Relaxed structures from a DFT study of the aqueous equilibrium [Mg(H2O)6]²⁺ + C3H2O4²⁻ ⇌ [Mg(C3H2O4)(H2O)4] + 2 H2O; ligand, in any protonation state: malonate

They can include metastable forms and fragments. Learned potentials proposed many of the starting structures.

A dissolved species (3 C, 10 H, 1 Mg and 8 O atoms, singlet), relaxed in B3LYP-D4 in a continuum of water:
22
pbc="F F F"
Mg -0.275 0.64 -0.115
O -0.459 -0.84 1.251
C -0.019 -2.037 1.204
O -0.348 -2.928 2.017
C 1.002 -2.391 0.117
C 0.68 -1.931 -1.309
O 0.317 -0.719 -1.484
O 0.821 -2.751 -2.241
H 1.188 -3.471 0.123
H 1.945 -1.889 0.402
O 1.731 1.123 0.377
O -0.144 2.233 -1.487
O -2.279 0.461 -0.787
O -0.967 1.991 1.338
H 2.369 0.393 0.382
H 1.891 1.608 1.202
H 0.56 2.892 -1.388
H -0.943 2.733 -1.718
H -2.484 -0.334 -1.304
H -2.986 0.526 -0.126
H -0.86 1.76 2.274
H -0.74 2.931 1.271

A dissolved species (3 C, 12 H, 1 Mg and 9 O atoms, singlet), relaxed in B3LYP-D4 in a continuum of water:
25
pbc="F F F"
Mg -0.109 -0.672 -0.856
O -0.064 -0.66 1.195
C -0.726 0.21 1.853
O -1.978 0.287 1.829
C 0.071 1.204 2.693
C 1.493 1.431 2.169
O 1.613 1.82 0.956
O 2.461 1.241 2.937
H -0.468 2.163 2.711
H 0.105 0.824 3.726
O -0.243 1.442 -0.88
O 0.181 -2.734 -0.951
O -2.186 -0.886 -0.633
O 1.975 -0.361 -0.772
O -0.168 -0.632 -2.937
H 0.38 1.762 -0.162
H 2.129 0.399 -0.164
H -2.795 -0.45 -1.249
H 0.924 -3.1 -1.457
H -0.436 0.179 -3.396
H -2.371 -0.503 0.264
H -1.102 1.854 -0.703
H 2.446 -0.143 -1.591
H -0.557 -1.364 -3.441
H -0.574 -3.314 -1.141

A dissolved species (3 C, 8 H, 1 Mg and 7 O atoms, singlet), relaxed in B3LYP-D4 in a continuum of water:
19
pbc="F F F"
Mg -0.616 -0.353 -0.343
O 0.489 1.151 -1.001
C 1.611 1.575 -0.548
O 2.332 2.389 -1.156
C 2.057 1.084 0.832
C 1.992 -0.429 1.072
O 0.93 -1.046 0.715
O 2.957 -0.984 1.634
H 3.066 1.45 1.049
H 1.367 1.541 1.564
O -2.17 0.301 -1.546
O -1.745 -0.057 1.324
O -0.81 -2.165 -1.244
H -2.262 1.25 -1.726
H -2.698 0.118 1.342
H -0.379 -2.97 -0.919
H -1.499 -0.371 2.208
H -3.074 -0.039 -1.452
H -1.549 -2.447 -1.805

A dissolved species (3 C, 10 H, 1 Mg and 8 O atoms, singlet), relaxed in B3LYP-D4 in a continuum of water:
22
pbc="F F F"
Mg -0.221 0.616 -0.041
O -0.469 -0.896 1.283
C -0.047 -2.098 1.205
O -0.405 -3.009 1.982
C 0.985 -2.429 0.121
C 0.658 -1.948 -1.298
O 0.299 -0.732 -1.451
O 0.788 -2.754 -2.243
H 1.178 -3.507 0.11
H 1.92 -1.92 0.415
O 1.802 0.945 0.494
O -0.022 2.234 -1.378
O -2.237 0.549 -0.698
O -0.766 1.959 1.476
H 2.48 0.743 -0.168
H 2.062 1.796 0.88
H 0.669 2.899 -1.238
H -0.809 2.727 -1.659
H -2.479 -0.212 -1.249
H -2.937 0.615 -0.029
H -1.187 2.802 1.245
H -1.259 1.621 2.24

A dissolved species (3 C, 10 H, 1 Mg and 8 O atoms, singlet), relaxed in B3LYP-D4 in a continuum of water:
22
pbc="F F F"
Mg -0.565 -0.561 0.687
O 2.339 2.677 -2.998
C 1.665 2.018 -2.172
O 0.923 2.523 -1.277
C 1.765 0.476 -2.278
C 0.94 -0.196 -1.215
O 1.436 -0.424 -0.068
O -0.296 -0.422 -1.416
H 1.417 0.186 -3.28
H 2.824 0.198 -2.182
O -0.604 -2.646 0.598
O -0.639 1.531 0.648
O -2.61 -0.558 0.92
O -0.062 -0.676 2.688
H -0.948 -3.168 1.34
H -0.946 -3.072 -0.203
H -0.049 1.927 -0.058
H -0.445 2.013 1.466
H -3.101 0.237 1.178
H -3.113 -1.314 1.26
H -0.712 -0.443 3.37
H 0.782 -0.307 2.993

A dissolved species (3 C, 8 H, 1 Mg and 7 O atoms, singlet), relaxed in B3LYP-D4 in a continuum of water:
19
pbc="F F F"
Mg 0.737 0.193 -0.206
O -0.866 -0.003 -1.348
C -2.002 -0.521 -1.05
O -2.88 -0.779 -1.894
C -2.3 -0.792 0.428
C -1.215 -1.532 1.219
O -1.56 -2.457 1.979
O -0.004 -1.139 1.087
H -2.411 0.197 0.909
H -3.254 -1.32 0.523
O 1.546 1.457 -1.632
O 2.455 -0.889 -0.328
O 0.74 1.683 1.179
H 2.69 -1.584 0.306
H 1.174 2.545 1.091
H 0.954 2.006 -2.17
H 3.279 -0.606 -0.753
H 0.582 1.543 2.126
H 2.335 1.997 -1.467

A dissolved species with 12 outer waters (3 C, 34 H, 1 Mg and 20 O atoms, singlet), relaxed in B3LYP-D4 in a continuum of water:
58
pbc="F F F"
Mg 0.353 0.606 0.252
O 0.373 -0.467 1.982
C 0.72 -1.68 2.134
O 0.333 -2.399 3.089
C 1.676 -2.302 1.115
C 1.226 -2.208 -0.34
O 0.594 -1.175 -0.723
O 1.514 -3.148 -1.123
H 1.882 -3.346 1.372
H 2.628 -1.745 1.175
O 2.448 0.92 0.275
O 0.297 1.576 -1.646
O -1.766 0.534 0.065
O 0.057 2.439 1.28
H 2.784 1.202 -0.607
H 2.708 1.639 0.896
H 1.19 1.818 -1.99
H -0.264 2.378 -1.626
H -2.037 -0.164 -0.577
H -2.256 0.35 0.91
H -0.439 3.049 0.701
H -0.503 2.365 2.107
O 1.327 -2.104 -3.722
H 1.32 -2.496 -2.817
H 0.615 -1.427 -3.719
O -3.003 0.178 2.432
H -2.742 -0.595 2.996
H -3.985 0.244 2.467
O -1.471 2.169 3.444
H -2.117 1.486 3.124
H -2.001 2.959 3.629
O -2.147 -1.867 4.011
H -1.204 -2.021 3.733
H -2.092 -1.555 4.927
O 2.911 1.687 -2.329
H 3.471 2.429 -2.602
H 3.165 0.913 -2.9
O 2.803 -5.437 -0.355
H 2.815 -5.978 -1.159
H 2.337 -4.606 -0.62
O -1.768 3.202 -0.781
H -2.083 2.303 -0.539
H -2.53 3.672 -1.151
O 2.636 3.018 2.073
H 1.678 3.018 1.846
H 2.984 3.846 1.71
O 3.536 -0.523 -3.74
H 3.772 -0.375 -4.668
H 2.739 -1.119 -3.764
O -0.613 -0.05 -3.722
H -0.308 0.585 -3.032
H -0.754 0.474 -4.524
O -1.973 -1.521 -1.781
H -1.797 -1.039 -2.615
H -1.064 -1.64 -1.432
O -5.757 0.426 2.522
H -6.187 0.153 1.696
H -6.029 1.35 2.642

A dissolved species with 12 outer waters (3 C, 36 H, 1 Mg and 21 O atoms, singlet), relaxed in B3LYP-D4 in a continuum of water:
61
pbc="F F F"
Mg 0.256 -0.617 -0.396
O 0.083 -1.048 1.615
C -0.758 -0.466 2.363
O -2.001 -0.654 2.277
C -0.229 0.531 3.393
C 1.239 0.864 3.136
O 1.508 1.595 2.132
O 2.11 0.379 3.906
H -0.844 1.441 3.331
H -0.366 0.098 4.395
O -0.132 1.432 0.019
O 0.799 -2.595 -0.693
O -1.826 -1.008 -0.523
O 2.268 -0.062 -0.041
O 0.375 -0.334 -2.464
H 0.389 1.655 0.837
H 2.302 0.547 0.725
H -2.368 -0.344 -1.024
H 1.571 -2.957 -0.182
H -0.208 0.335 -2.898
H -2.153 -0.994 0.405
H -1.04 1.821 0.141
H 2.665 0.419 -0.799
H 0.269 -1.179 -2.967
H 0.851 -2.935 -1.605
O -1.094 1.739 -3.461
H -0.45 2.367 -3.036
H -1.096 1.942 -4.408
O -2.277 -3.252 -2.104
H -3.107 -3.087 -2.575
H -2.175 -2.487 -1.489
O -3.173 0.856 -1.942
H -2.513 1.208 -2.588
H -3.966 0.632 -2.452
O 4.934 -1.812 1.116
H 4.783 -1.068 1.754
H 5.081 -1.379 0.262
O 0.074 -2.854 -3.398
H 0.155 -3.221 -4.291
H -0.837 -3.078 -3.077
O 0.775 3.072 -2.021
H 0.487 2.55 -1.234
H 1.583 2.601 -2.31
O 4.602 0.217 2.917
H 4.813 1.063 2.495
H 3.674 0.331 3.269
O -2.532 2.6 0.122
H -3 2.035 -0.527
H -3.093 2.635 0.933
O 2.796 -3.494 0.865
H 3.57 -2.88 0.952
H 3.178 -4.352 0.628
O -3.988 2.876 2.434
H -4.93 3.045 2.284
H -3.956 2.056 2.992
O -3.711 0.608 3.918
H -4.509 0.059 3.953
H -3.075 0.109 3.336
O 2.757 1.084 -2.52
H 3.455 0.87 -3.157
H 2.002 0.486 -2.725
